Relaxed crystal structures

ScAs (P63/mmc), relaxed in r2SCAN:
{"group": "P6_3/mmc", "cell": {"a": 3.847, "c": 6.591}, "sites": [["Sc", "2a", 0, 0, 0], ["As", "2c", "1/3", "2/3", 0.25]]}

Na3Sc2Se3 (R-3m), relaxed in r2SCAN:
{"group": "R-3m", "cell": {"a": 3.878, "c": 49.507}, "sites": [["Se", "3a", 0, 0, 0], ["Sc", "6c", 0, 0, 0.3656], ["Se", "6c", 0, 0, 0.2703], ["Na", "6c", 0, 0, 0.101], ["Na", "3b", 0, 0, 0.5]]}

Na5Sc3Se4 (P-3m1), relaxed in r2SCAN:
{"group": "P-3m1", "cell": {"a": 3.875, "c": 25.606}, "sites": [["Sc", "1a", 0, 0, 0], ["Se", "2d", "1/3", "2/3", 0.0614], ["Sc", "2d", "1/3", "2/3", 0.8765], ["Se", "2c", 0, 0, 0.1831], ["Na", "2d", "1/3", "2/3", 0.2563], ["Na", "2d", "1/3", "2/3", 0.6196], ["Na", "1b", 0, 0, 0.5]]}

NaSc2Se3 (P-3m1), relaxed in r2SCAN:
{"group": "P-3m1", "cell": {"a": 3.891, "c": 10.075}, "sites": [["Se", "1a", 0, 0, 0], ["Sc", "2d", "1/3", "2/3", 0.1596], ["Se", "2d", "1/3", "2/3", 0.6917], ["Na", "1b", 0, 0, 0.5]]}

K2Sc2Se3 (R-3m), relaxed in r2SCAN:
{"group": "R-3m", "cell": {"a": 3.975, "c": 44.441}, "sites": [["Se", "3a", 0, 0, 0], ["Sc", "6c", 0, 0, 0.2981], ["Se", "6c", 0, 0, 0.4019], ["K", "6c", 0, 0, 0.1185]]}

ScAsSe (P4/nmm), relaxed in PBEsol:
{"group": "P4/nmm", "origin": 2, "cell": {"a": 3.72, "c": 8.189}, "sites": [["As", "2a", 0.75, 0.25, 0], ["Sc", "2c", 0.25, 0.25, 0.2759], ["Se", "2c", 0.25, 0.25, 0.6228]]}

ScGeSe (P4/nmm), relaxed in PBEsol:
{"group": "P4/nmm", "origin": 2, "cell": {"a": 3.672, "c": 8.404}, "sites": [["Ge", "2a", 0.75, 0.25, 0], ["Sc", "2c", 0.25, 0.25, 0.2802], ["Se", "2c", 0.25, 0.25, 0.6233]]}

Sc2GeSe2 (P4/nmm), relaxed in r2SCAN:
{"group": "P4/nmm", "origin": 2, "cell": {"a": 3.747, "c": 14.806}, "sites": [["Ge", "2a", 0.75, 0.25, 0], ["Sc", "2c", 0.25, 0.25, 0.1505], ["Se", "2c", 0.25, 0.25, 0.4079], ["Sc", "2c", 0.25, 0.25, 0.5981], ["Se", "2c", 0.25, 0.25, 0.7791]]}
